Relaxed structures: P6/mmm SrAg5(0001) on Fd-3m ZnGa2O4(111)

2 cells of SrAg5(0001) on 2 of ZnGa2O4(111), with [11-20] along [1-10]; the film is strained by +3.3% and +3.3% in the plane and −2.6% along its normal. The learned potential PET-MAD placed the film on the substrate, for up to three pairs of terminations. DFT then relaxed up to 6 Å on each side of the interface, with the rest of the substrate held and the rest of the film rigid, and the same atoms of each slab alone.

The interface (30 Ag, 32 Ga, 64 O, 6 Sr and 16 Zn atoms), relaxed in r2SCAN+rVV10:
148
Lattice="-2.9424 5.0964 0 -8.8272 -5.0964 0 0 0 44.8" pbc="T T F"
Ga -5.886 3.393 6.698
Zn -5.973 -3.449 7.398
Zn -2.861 1.744 7.432
O -2.982 -0.127 7.542
O -7.248 2.604 7.56
O -4.54 2.577 7.551
O -7.443 -2.467 7.717
O -8.798 -0.116 7.718
O -10.18 -2.481 7.76
O -5.845 0.022 7.866
O -0.044 -0.025 7.85
Ga -8.789 -3.37 8.709
Ga -7.383 -0.867 8.691
Ga -10.254 -0.83 8.707
Ga -4.491 -0.826 8.894
Ga -5.906 1.618 8.894
Ga -4.317 4.302 8.923
O -2.935 -1.694 9.741
O -8.808 -1.688 9.848
O -7.503 -4.332 9.986
O -5.855 -1.556 10.023
O -7.217 0.804 10.025
O -4.504 0.796 10.001
O -1.366 0.766 10.026
O -2.961 3.531 10.027
Zn -5.932 -3.425 10.653
Zn -2.898 1.725 10.688
Ga -8.792 -5.076 11.229
Ga -5.921 -0.02 11.255
Zn -8.835 -1.703 11.776
Zn -2.934 -1.694 11.834
O -8.827 -3.553 12.505
O -10.433 -0.772 12.505
O -7.222 -0.772 12.505
O -4.548 -0.772 12.505
O -1.337 -0.772 12.505
O -5.885 1.544 12.505
O -5.885 -3.398 12.614
O -2.942 1.699 12.614
Ga -7.356 -4.247 13.651
Ga -5.885 -1.699 13.651
Ga -7.356 0.849 13.651
Ga -4.414 0.849 13.651
Ga -1.471 0.849 13.651
Ga -2.942 3.398 13.651
O -5.885 0 14.688
O 0 0 14.688
O -7.222 -2.626 14.798
O -4.548 -2.626 14.798
O -8.827 0.155 14.798
O -2.942 0.155 14.798
O -4.279 2.471 14.798
O -1.606 2.471 14.798
Zn -8.827 -1.699 15.453
Zn -2.942 -1.699 15.453
Ga -5.885 -3.398 16.054
Ga -2.942 1.699 16.054
Zn -5.885 0 16.654
Zn 0 0 16.654
O -7.222 -4.169 17.31
O -5.885 -1.854 17.31
O -7.49 0.927 17.31
O -4.279 0.927 17.31
O -1.605 0.927 17.31
O -2.942 3.243 17.31
O -8.827 -1.699 17.419
O -2.942 -1.699 17.419
Ga -7.356 -2.548 18.456
Ga -4.414 -2.548 18.456
Ga -8.827 0 18.456
Ga -2.942 0 18.456
Ga -4.414 2.548 18.456
Ga -1.471 2.548 18.456
O -5.885 -3.398 19.493
O -2.942 1.699 19.493
O -8.827 -3.243 19.603
O -10.164 -0.927 19.603
O -7.49 -0.927 19.603
O -4.279 -0.927 19.603
O -1.605 -0.927 19.603
O -5.885 1.854 19.603
Zn -5.891 -0.001 20.213
Zn -11.764 0.002 20.268
Ga -2.933 -1.681 20.833
Ga -8.838 -1.727 20.856
Zn -5.921 -3.391 21.434
Zn -2.922 1.729 21.419
O -7.51 -2.472 22.134
O -4.298 -2.449 22.057
O -8.829 -0.155 22.062
O -2.94 -0.116 22.121
O -4.537 2.644 22.124
O -10.171 -2.477 22.169
O -5.879 0.027 22.194
O -11.764 -0.003 22.266
Ga -10.287 -0.813 23.229
Ga -7.403 -0.839 23.208
Ga -4.425 -0.836 23.183
Ga -5.933 1.728 23.179
Ga -1.439 -0.831 23.286
Ga -8.775 -3.393 23.428
O -2.999 -1.668 24.231
O -8.853 -1.651 24.333
O -5.885 -1.494 24.328
O -7.234 0.79 24.316
O -1.3 0.722 24.445
O -10.299 0.784 24.371
O -4.627 0.846 24.46
Zn -2.888 1.625 24.482
O -2.996 3.498 24.545
Zn -5.832 -3.303 25.044
Ga -5.97 -0.054 25.616
Sr -10.159 -0.723 26.281
Sr -4.952 3.088 26.295
Ag -1.766 1.158 27.025
Ag -6.823 -2.084 27.2
Ag -7.558 1.158 27.296
Ag -4.542 -0.147 28.006
Ag -8.889 -3.04 29.094
Ag -3.085 2.108 29.195
Ag -1.67 -0.464 29.257
Ag -7.421 -0.547 29.416
Ag -5.983 2.146 29.363
Ag -5.982 -3.15 29.503
Sr -10.409 -0.512 31.285
Ag -7.529 -2.26 31.543
Sr -4.457 -0.508 31.472
Ag -1.524 1.261 31.467
Ag -4.408 2.92 31.507
Ag -7.385 1.162 31.579
Ag -8.887 -3.063 33.739
Ag -5.945 -3.063 33.739
Ag -7.416 -0.515 33.739
Ag -1.532 -0.515 33.739
Ag -5.945 2.033 33.739
Ag -3.003 2.033 33.739
Ag -7.414 -2.21 35.941
Ag -7.415 1.188 35.941
Ag -1.53 1.188 35.941
Ag -4.471 2.886 35.941
Sr -10.355 -0.513 36.08
Sr -4.47 -0.513 36.08
Ag -8.891 -3.057 38.126
Ag -5.948 -3.059 38.126
Ag -7.417 -0.51 38.125
Ag -1.533 -0.51 38.125
Ag -5.949 2.04 38.126
Ag -3.006 2.038 38.126

The strained slab of P6/mmm SrAg5(0001) alone (30 Ag and 6 Sr atoms), relaxed in r2SCAN+rVV10:
36
Lattice="-2.9424 5.0964 0 -8.8272 -5.0964 0 0 0 25.6" pbc="T T F"
Ag -7.552 -2.072 7.26
Ag -7.298 1.052 7.26
Ag -1.593 1.366 7.261
Ag -4.427 2.711 7.26
Sr -4.421 -0.615 7.482
Sr -10.428 -0.405 7.481
Ag -5.953 -3.06 9.425
Ag -1.538 -0.512 9.425
Ag -8.895 -3.06 9.508
Ag -5.952 2.035 9.506
Ag -7.424 -0.512 9.553
Ag -3.011 2.036 9.552
Ag -7.39 -2.248 11.715
Ag -1.525 1.139 11.715
Ag -7.457 1.223 11.715
Ag -4.496 2.932 11.715
Sr -10.35 -0.541 11.797
Sr -4.499 -0.483 11.797
Ag -8.895 -3.063 13.946
Ag -5.952 -3.063 13.946
Ag -7.424 -0.515 13.946
Ag -1.539 -0.515 13.946
Ag -5.952 2.034 13.946
Ag -3.01 2.034 13.946
Ag -7.421 -2.21 16.148
Ag -7.422 1.189 16.148
Ag -1.538 1.189 16.148
Ag -4.479 2.887 16.148
Sr -10.362 -0.513 16.287
Sr -4.477 -0.513 16.287
Ag -8.898 -3.056 18.333
Ag -5.955 -3.059 18.334
Ag -7.425 -0.51 18.333
Ag -1.54 -0.51 18.333
Ag -5.956 2.04 18.333
Ag -3.013 2.038 18.334

The interface (30 Ag, 32 Ga, 64 O, 6 Sr and 16 Zn atoms), relaxed in r2SCAN+rVV10:
148
Lattice="-2.9424 5.0964 0 -8.8272 -5.0964 0 0 0 44.8" pbc="T T F"
Ga -5.886 3.393 6.825
Zn -5.973 -3.449 7.526
Zn -2.861 1.744 7.559
O -2.982 -0.127 7.67
O -7.248 2.604 7.687
O -4.54 2.577 7.678
O -7.443 -2.467 7.844
O -8.798 -0.116 7.846
O -10.18 -2.481 7.888
O -5.845 0.022 7.994
O -0.044 -0.025 7.978
Ga -8.789 -3.37 8.837
Ga -7.383 -0.867 8.818
Ga -10.254 -0.83 8.834
Ga -4.491 -0.826 9.021
Ga -5.906 1.618 9.022
Ga -4.317 4.302 9.05
O -2.935 -1.694 9.868
O -8.808 -1.688 9.975
O -7.503 -4.332 10.114
O -4.504 0.796 10.129
O -5.855 -1.556 10.15
O -7.217 0.804 10.152
O -1.366 0.766 10.153
O -2.961 3.531 10.154
Zn -5.932 -3.425 10.78
Zn -2.898 1.725 10.815
Ga -8.792 -5.076 11.356
Ga -5.921 -0.02 11.382
Zn -8.835 -1.703 11.903
Zn -2.934 -1.694 11.962
O -8.827 -3.553 12.632
O -10.433 -0.772 12.632
O -7.222 -0.772 12.632
O -4.548 -0.772 12.632
O -1.337 -0.772 12.632
O -5.885 1.544 12.632
O -5.885 -3.398 12.742
O -2.942 1.699 12.742
Ga -7.356 -4.247 13.779
Ga -5.885 -1.699 13.779
Ga -7.356 0.849 13.779
Ga -4.414 0.849 13.779
Ga -1.471 0.849 13.779
Ga -2.942 3.398 13.779
O -5.885 0 14.815
O 0 0 14.815
O -7.222 -2.626 14.925
O -4.548 -2.626 14.925
O -8.827 0.155 14.925
O -2.942 0.155 14.925
O -4.279 2.471 14.925
O -1.606 2.471 14.925
Zn -8.827 -1.699 15.58
Zn -2.942 -1.699 15.58
Ga -5.885 -3.398 16.181
Ga -2.942 1.699 16.181
Zn -5.885 0 16.782
Zn 0 0 16.782
O -7.222 -4.169 17.437
O -5.885 -1.854 17.437
O -7.49 0.927 17.437
O -4.279 0.927 17.437
O -1.605 0.927 17.437
O -2.942 3.243 17.437
O -8.827 -1.699 17.547
O -2.942 -1.699 17.547
Ga -7.356 -2.548 18.584
Ga -4.414 -2.548 18.584
Ga -8.827 0 18.584
Ga -2.942 0 18.584
Ga -4.414 2.548 18.584
Ga -1.471 2.548 18.584
O -5.885 -3.398 19.62
O -2.942 1.699 19.62
O -8.827 -3.243 19.73
O -10.164 -0.927 19.73
O -7.49 -0.927 19.73
O -4.279 -0.927 19.73
O -1.605 -0.927 19.73
O -5.885 1.854 19.73
Zn -5.888 -0.003 20.341
Zn -8.825 -5.092 20.429
Ga -8.862 -1.709 20.99
Ga -5.853 3.404 20.968
Zn -5.917 -3.413 21.546
Zn -2.912 1.715 21.566
O -7.502 -2.482 22.227
O -2.924 -0.152 22.227
O -8.847 -0.146 22.239
O -7.229 2.601 22.211
O -4.533 2.624 22.244
O -10.166 -2.454 22.274
O -5.88 -0.011 22.315
O -8.836 -5.079 22.402
Ga -7.385 -0.872 23.287
Ga -4.383 -0.863 23.287
Ga -5.867 1.711 23.322
Ga -8.846 -3.395 23.477
Ga -10.335 -0.842 23.498
Ga -1.453 -0.825 23.493
O -8.797 -1.66 24.435
O -2.974 -1.711 24.397
O -5.871 -1.569 24.447
O -7.448 -4.266 24.511
O -7.16 0.724 24.473
O -4.586 0.718 24.485
O -1.408 0.827 24.519
O -2.966 3.568 24.556
Zn -8.755 1.672 24.743
Zn -3.018 1.752 24.737
Ga -5.881 -0.159 25.699
Ag -8.729 -1.406 26.706
Ag -2.997 -1.406 26.672
Ag -7.393 -4.036 26.834
Ag -1.379 1.042 26.816
Ag -4.334 1.218 27.211
Ag -7.433 1.285 27.196
Sr -2.826 3.644 28.814
Ag -8.792 -3.06 29.03
Sr -5.938 -1.272 28.987
Ag -8.983 0.228 29.097
Ag -2.704 0.195 29.093
Ag -5.869 2.354 29.153
Ag -4.372 1.227 31.245
Ag -7.34 -3.867 31.32
Ag -8.797 -1.348 31.32
Ag -7.34 1.21 31.25
Ag -1.437 1.253 31.314
Ag -2.918 -1.289 31.412
Ag -8.798 -3.007 33.535
Sr -5.855 -1.308 33.535
Ag -8.798 0.391 33.535
Ag -2.913 0.391 33.535
Ag -5.855 2.09 33.535
Sr -2.913 3.789 33.535
Ag -7.328 -3.856 35.765
Ag -8.803 -1.309 35.765
Ag -2.919 -1.309 35.765
Ag -7.329 1.243 35.769
Ag -4.385 1.24 35.765
Ag -1.444 1.243 35.769
Sr -5.853 -1.305 37.769
Sr -2.91 3.792 37.769
Ag -8.793 -2.997 38
Ag -8.803 0.39 38.001
Ag -2.918 0.39 38.001
Ag -5.851 2.099 38

The strained slab of P6/mmm SrAg5(0001) alone (30 Ag and 6 Sr atoms), relaxed in r2SCAN+rVV10:
36
Lattice="-2.9424 5.0964 0 -8.8272 -5.0964 0 0 0 25.6" pbc="T T F"
Ag -7.327 -3.862 7.268
Ag -8.798 -1.314 7.269
Ag -2.913 -1.313 7.269
Ag -7.328 1.236 7.269
Ag -4.385 1.234 7.268
Ag -1.443 1.236 7.269
Sr -5.85 -1.316 9.312
Sr -2.908 3.78 9.312
Ag -8.794 -3.014 9.453
Ag -8.796 0.385 9.453
Ag -2.912 0.385 9.453
Ag -5.851 2.083 9.453
Ag -7.322 -3.864 11.656
Ag -8.796 -1.318 11.655
Ag -2.912 -1.318 11.655
Ag -7.327 1.234 11.654
Ag -4.38 1.232 11.656
Ag -1.442 1.234 11.654
Ag -8.794 -3.015 13.867
Sr -5.852 -1.317 13.867
Ag -8.794 0.382 13.867
Ag -2.909 0.382 13.867
Ag -5.852 2.081 13.867
Sr -2.909 3.78 13.867
Ag -7.324 -3.865 16.097
Ag -8.8 -1.318 16.096
Ag -2.915 -1.317 16.096
Ag -7.325 1.234 16.1
Ag -4.381 1.232 16.097
Ag -1.44 1.234 16.1
Sr -5.849 -1.313 18.1
Sr -2.907 3.783 18.1
Ag -8.79 -3.006 18.332
Ag -8.799 0.381 18.332
Ag -2.915 0.381 18.332
Ag -5.847 2.09 18.332
